Relaxed structures from a DFT study of InCl3 adsorbed on amorphous HfO2 with 6.7 OH per nm²

They can include metastable forms and reference structures, such as a clean host or a free molecule. Learned potentials proposed many of the starting structures, and made any amorphous part.

A slab (Cl3H14Hf28InO63), relaxed in r2SCAN+rVV10 with the first 49 atoms held:
109
Lattice="11.0452 0 0 -0.3012 10.8186 0 0 0 34" pbc="T T F"
H 3.936 6.808 5
O 4.146 7.473 5.655
H 0.503 1.544 6.021
H 2.618 3.776 6.006
O 1.034 0.885 6.479
O 1.971 3.436 6.627
H 6.892 8.544 6.691
O 1.544 9.102 6.869
O 9.528 8.735 7.066
Hf 3.057 7.979 7.209
H 4.377 10.627 7.22
O 2.018 6.307 7.3
O 4.565 9.685 7.311
O 6.901 8.257 7.61
Hf -0.088 9.996 7.559
O 10.165 4.413 7.75
Hf 2.333 1.742 7.914
O 4.261 1.958 7.916
Hf 1.026 4.792 7.981
H 6.879 6.044 7.958
O 9.872 0.572 8.287
O 6.962 5.309 8.578
O 7.571 2.533 8.751
Hf 8.725 8.243 8.782
O 1.72 0.124 8.932
Hf 5.617 9.168 9.042
O 1.548 3.061 9.13
Hf 8.717 4.309 9.109
O 3.958 7.954 9.117
Hf 5.618 2.347 9.356
O 9.403 6.454 9.389
O 10.53 9.066 9.431
O 5.564 0.263 9.567
Hf 8.797 1.012 9.78
O 7.66 9.826 9.836
O 0.983 5.385 9.872
O 5.046 4.194 9.951
O 6.887 7.56 9.973
O 9.74 2.813 10.215
Hf 6.206 5.764 10.69
O 1.466 8.172 10.661
Hf 0.733 10.249 10.7
Hf -0.152 6.857 10.828
Hf 0.517 3.438 10.92
O 7.726 4.499 10.956
O 4.279 2.079 11.061
O 6.846 1.814 11.203
Hf 3.387 7.977 11.179
O 5.192 9.052 11.168
O 9.94 0.169 11.273
O 0.974 1.472 11.333
O 4.174 6.117 11.327
Hf 5.17 0.309 11.648
O 10.287 5.035 11.58
O 2.794 10.166 11.558
Hf 4.019 4.006 11.755
O 9.403 8.107 11.781
Hf 7.387 8.694 11.76
O 2.085 3.862 12.163
O 6.765 6.864 12.485
O 6.681 10.442 12.525
Hf 7.463 3.121 12.611
O 5.762 4.256 12.594
O 0.446 9.908 12.727
O 0.399 6.865 12.89
Hf 10.775 1.059 12.988
O 10.956 3.145 13.207
O 8.843 1.726 13.297
O 3.064 8.109 13.271
O 4.406 0.192 13.526
Hf 10.203 5.149 13.56
Hf 10.149 8.606 13.742
O 8.251 4.712 13.791
Hf 2.247 10.091 13.767
H 5.775 4.839 13.915
O 7.954 8.76 13.871
O 6.488 1.866 13.993
O 3.201 5.208 13.992
O 1.569 1.224 14.065
Hf 7.912 0.141 14.179
Hf 1.834 3.313 14.157
O 3.881 2.893 14.335
Hf 7.403 6.663 14.405
Hf 1.903 6.798 14.353
O 9.625 10.527 14.395
O 9.454 6.837 14.529
O 0.73 5.043 14.788
O 5.854 5.262 14.846
H 5.036 8.051 14.828
O 0.993 8.607 14.844
Hf 4.924 1.346 15.102
O 5.841 7.904 15.346
O 3.187 10.623 15.691
O 6.653 0.198 15.839
Hf 4.127 4.666 15.759
O 2.308 3.595 16.238
O 2.926 6.419 16.152
H 2.849 10.337 16.548
O 5.014 2.85 16.616
H 1.631 4.15 16.64
H 6.449 10.461 16.641
Cl 7.869 6.408 17.02
H 2.892 6.944 16.976
In 5.636 7.634 17.424
H 5.375 2.788 17.503
O 4.999 5.563 17.508
H 5.838 5.123 17.705
Cl 3.514 8.448 18.269
Cl 6.887 9.427 18.421

A slab (Cl3H14Hf28InO63), relaxed in r2SCAN+rVV10 with the first 49 atoms held:
109
Lattice="11.0452 0 0 -0.3012 10.8186 0 0 0 34" pbc="T T F"
H 3.936 6.808 5
O 4.146 7.473 5.655
H 0.503 1.544 6.021
H 2.618 3.776 6.006
O 1.034 0.885 6.479
O 1.971 3.436 6.627
H 6.892 8.544 6.691
O 1.544 9.102 6.869
O 9.528 8.735 7.066
Hf 3.057 7.979 7.209
H 4.377 10.627 7.22
O 2.018 6.307 7.3
O 4.565 9.685 7.311
O 6.901 8.257 7.61
Hf -0.088 9.996 7.559
O 10.165 4.413 7.75
Hf 2.333 1.742 7.914
O 4.261 1.958 7.916
Hf 1.026 4.792 7.981
H 6.879 6.044 7.958
O 9.872 0.572 8.287
O 6.962 5.309 8.578
O 7.571 2.533 8.751
Hf 8.725 8.243 8.782
O 1.72 0.124 8.932
Hf 5.617 9.168 9.042
O 1.548 3.061 9.13
Hf 8.717 4.309 9.109
O 3.958 7.954 9.117
Hf 5.618 2.347 9.356
O 9.403 6.454 9.389
O 10.53 9.066 9.431
O 5.564 0.263 9.567
Hf 8.797 1.012 9.78
O 7.66 9.826 9.836
O 0.983 5.385 9.872
O 5.046 4.194 9.951
O 6.887 7.56 9.973
O 9.74 2.813 10.215
Hf 6.206 5.764 10.69
O 1.466 8.172 10.661
Hf 0.733 10.249 10.7
Hf -0.152 6.857 10.828
Hf 0.517 3.438 10.92
O 7.726 4.499 10.956
O 4.279 2.079 11.061
O 6.846 1.814 11.203
Hf 3.387 7.977 11.179
O 5.192 9.052 11.168
O 10.035 0.175 11.199
O 4.178 6.125 11.347
O 1.077 1.512 11.438
Hf 5.224 0.317 11.637
O 10.261 5.058 11.567
O 2.789 10.128 11.552
Hf 3.997 3.941 11.814
O 9.421 8.133 11.815
Hf 7.38 8.696 11.773
O 2.03 4.077 12.169
O 6.76 6.899 12.483
O 6.726 10.465 12.524
Hf 7.439 3.169 12.601
O 5.755 4.305 12.615
O 0.482 9.981 12.773
Hf 10.737 1.121 12.934
O 0.381 6.88 12.92
O 10.955 3.186 13.134
O 8.813 1.712 13.158
O 3.041 8.039 13.266
O 4.476 0.021 13.491
Hf 10.198 5.145 13.55
O 3.709 2.661 13.746
Hf 2.336 9.897 13.693
O 8.26 4.704 13.823
Hf 10.153 8.577 13.768
H 5.66 5.03 13.948
O 7.95 8.78 13.894
O 6.482 1.886 13.997
Hf 7.866 0.213 14.223
Hf 1.82 3.378 14.168
O 3.207 5.19 14.201
Hf 1.887 6.739 14.423
Hf 7.452 6.689 14.419
O 9.634 10.559 14.361
O 1.114 1.364 14.552
O 9.482 6.821 14.591
O 0.713 5.04 14.809
O 5.788 5.477 14.849
O 1.022 8.619 14.838
Hf 4.777 1.431 14.924
O 3.045 10.755 15.591
O 6.045 10.81 15.648
Hf 4.205 4.913 16.033
H 5.846 9.958 16.054
In 10.994 0.482 16.177
O 2.582 3.511 16.164
O 6.975 7.439 16.215
Cl 8.966 1.869 16.32
O 2.841 6.601 16.269
H 2.823 0.032 16.402
O 5.138 2.975 16.357
H 7.632 8.008 16.637
H 6.024 3.046 16.733
H 2.326 2.901 16.875
Cl 9.85 9.197 17.041
H 2.833 7.139 17.063
O 5.119 5.687 17.549
H 5.778 6.394 17.455
Cl 1.503 1.09 17.912

A slab (Cl3H14Hf28InO63), relaxed in r2SCAN+rVV10 with the first 49 atoms held:
109
Lattice="11.0452 0 0 -0.3012 10.8186 0 0 0 34" pbc="T T F"
H 3.936 6.808 5
O 4.146 7.473 5.655
H 0.503 1.544 6.021
H 2.618 3.776 6.006
O 1.034 0.885 6.479
O 1.971 3.436 6.627
H 6.892 8.544 6.691
O 1.544 9.102 6.869
O 9.528 8.735 7.066
Hf 3.057 7.979 7.209
H 4.377 10.627 7.22
O 2.018 6.307 7.3
O 4.565 9.685 7.311
O 6.901 8.257 7.61
Hf -0.088 9.996 7.559
O 10.165 4.413 7.75
Hf 2.333 1.742 7.914
O 4.261 1.958 7.916
Hf 1.026 4.792 7.981
H 6.879 6.044 7.958
O 9.872 0.572 8.287
O 6.962 5.309 8.578
O 7.571 2.533 8.751
Hf 8.725 8.243 8.782
O 1.72 0.124 8.932
Hf 5.617 9.168 9.042
O 1.548 3.061 9.13
Hf 8.717 4.309 9.109
O 3.958 7.954 9.117
Hf 5.618 2.347 9.356
O 9.403 6.454 9.389
O 10.53 9.066 9.431
O 5.564 0.263 9.567
Hf 8.797 1.012 9.78
O 7.66 9.826 9.836
O 0.983 5.385 9.872
O 5.046 4.194 9.951
O 6.887 7.56 9.973
O 9.74 2.813 10.215
Hf 6.206 5.764 10.69
O 1.466 8.172 10.661
Hf 0.733 10.249 10.7
Hf -0.152 6.857 10.828
Hf 0.517 3.438 10.92
O 7.726 4.499 10.956
O 4.279 2.079 11.061
O 6.846 1.814 11.203
Hf 3.387 7.977 11.179
O 5.192 9.052 11.168
O 9.938 0.167 11.273
O 0.968 1.47 11.335
O 4.172 6.113 11.325
O 2.795 10.174 11.546
Hf 5.155 0.305 11.645
O 10.293 5.034 11.585
Hf 4.021 4.012 11.765
O 9.4 8.096 11.81
Hf 7.381 8.695 11.755
O 2.089 3.845 12.161
O 6.753 6.869 12.456
O 6.687 10.445 12.516
Hf 7.459 3.112 12.609
O 5.767 4.265 12.615
O 0.446 9.902 12.729
O 0.402 6.855 12.901
Hf 10.78 1.058 12.99
O -0.078 3.147 13.219
O 3.031 8.112 13.241
O 8.85 1.733 13.302
O 4.405 0.19 13.523
Hf 10.25 5.141 13.569
O 8.282 4.709 13.799
Hf 10.17 8.592 13.761
Hf 2.25 10.086 13.77
H 5.735 4.964 13.888
O 7.902 8.721 13.896
O 6.501 1.854 14.004
O 3.212 5.188 13.977
O 1.567 1.22 14.062
Hf 7.902 0.142 14.171
Hf 1.859 3.312 14.168
O 3.892 2.877 14.343
Hf 7.473 6.616 14.34
Hf 1.946 6.794 14.364
O 9.609 10.504 14.38
O 9.494 6.819 14.603
O 0.764 5.038 14.803
O 5.833 5.412 14.812
O 0.993 8.603 14.846
Hf 4.923 1.327 15.113
O 3.156 10.651 15.692
O 6.621 0.114 15.812
Hf 4.171 4.671 15.773
O 2.991 6.448 16.131
O 2.366 3.596 16.248
O 7.017 7.336 16.241
H 7.592 8.091 16.452
O 5.119 2.863 16.577
H 2.852 10.344 16.552
H 6.449 10.4 16.63
H 1.697 4.124 16.7
H 3.106 7.009 16.924
H 5.762 2.881 17.29
O 4.979 5.478 17.525
In 5.955 7.369 18.14
H 5.328 4.914 18.227
Cl 3.817 8.477 18.262
Cl 7.273 9.472 18.315
Cl 6.924 6.043 19.838

A slab (Cl3H14Hf28InO63), relaxed in r2SCAN+rVV10 with the first 49 atoms held:
109
Lattice="11.0452 0 0 -0.3012 10.8186 0 0 0 34" pbc="T T F"
H 3.936 6.808 5
O 4.146 7.473 5.655
H 0.503 1.544 6.021
H 2.618 3.776 6.006
O 1.034 0.885 6.479
O 1.971 3.436 6.627
H 6.892 8.544 6.691
O 1.544 9.102 6.869
O 9.528 8.735 7.066
Hf 3.057 7.979 7.209
H 4.377 10.627 7.22
O 2.018 6.307 7.3
O 4.565 9.685 7.311
O 6.901 8.257 7.61
Hf -0.088 9.996 7.559
O 10.165 4.413 7.75
Hf 2.333 1.742 7.914
O 4.261 1.958 7.916
Hf 1.026 4.792 7.981
H 6.879 6.044 7.958
O 9.872 0.572 8.287
O 6.962 5.309 8.578
O 7.571 2.533 8.751
Hf 8.725 8.243 8.782
O 1.72 0.124 8.932
Hf 5.617 9.168 9.042
O 1.548 3.061 9.13
Hf 8.717 4.309 9.109
O 3.958 7.954 9.117
Hf 5.618 2.347 9.356
O 9.403 6.454 9.389
O 10.53 9.066 9.431
O 5.564 0.263 9.567
Hf 8.797 1.012 9.78
O 7.66 9.826 9.836
O 0.983 5.385 9.872
O 5.046 4.194 9.951
O 6.887 7.56 9.973
O 9.74 2.813 10.215
Hf 6.206 5.764 10.69
O 1.466 8.172 10.661
Hf 0.733 10.249 10.7
Hf -0.152 6.857 10.828
Hf 0.517 3.438 10.92
O 7.726 4.499 10.956
O 4.279 2.079 11.061
O 6.846 1.814 11.203
Hf 3.387 7.977 11.179
O 5.192 9.052 11.168
O 9.954 0.17 11.261
O 0.979 1.477 11.343
O 4.192 6.135 11.336
O 2.788 10.175 11.549
Hf 5.131 0.3 11.624
O 10.294 5.041 11.578
Hf 4.069 4.007 11.842
O 9.399 8.126 11.79
Hf 7.375 8.7 11.77
O 2.096 3.89 12.147
O 6.828 6.834 12.45
O 6.66 10.472 12.513
Hf 7.451 3.133 12.575
O 5.821 4.34 12.654
O 0.435 9.919 12.737
O 0.387 6.884 12.898
Hf 10.769 1.067 12.985
O -0.064 3.155 13.212
O 8.839 1.713 13.255
O 3.067 8.15 13.278
O 4.396 0.218 13.515
Hf 10.272 5.152 13.553
Hf 10.098 8.594 13.743
O 8.343 4.636 13.763
Hf 2.231 10.118 13.764
O 3.245 5.311 13.88
O 7.885 8.755 13.874
O 1.571 1.259 14.077
O 3.95 2.954 14.084
Hf 1.889 3.334 14.126
Hf 7.895 0.127 14.165
O 6.581 1.945 14.152
Hf 7.368 6.406 14.329
Hf 1.902 6.847 14.362
H 4.814 7.396 14.443
O 9.604 10.518 14.392
O 9.411 6.799 14.517
O 0.794 5.054 14.787
O 0.976 8.633 14.847
O 5.366 6.785 14.954
Hf 4.91 1.404 15.052
H 6.942 3.94 15.459
O 6.482 4.786 15.466
Hf 4.362 4.867 15.509
O 3.11 10.742 15.685
O 6.186 10.812 15.724
O 2.562 3.743 16.14
O 2.92 6.473 16.131
H 5.964 10.023 16.237
H 1.937 4.354 16.549
H 2.649 10.592 16.515
O 4.906 2.826 16.599
H 3.146 7.103 16.828
Cl 7.787 7.465 16.86
H 4.108 2.78 17.143
O 4.797 5.345 17.606
H 5.248 4.558 17.942
Cl 4.391 8.815 17.928
In 5.874 7.002 18.251
Cl 6.595 6.457 20.39
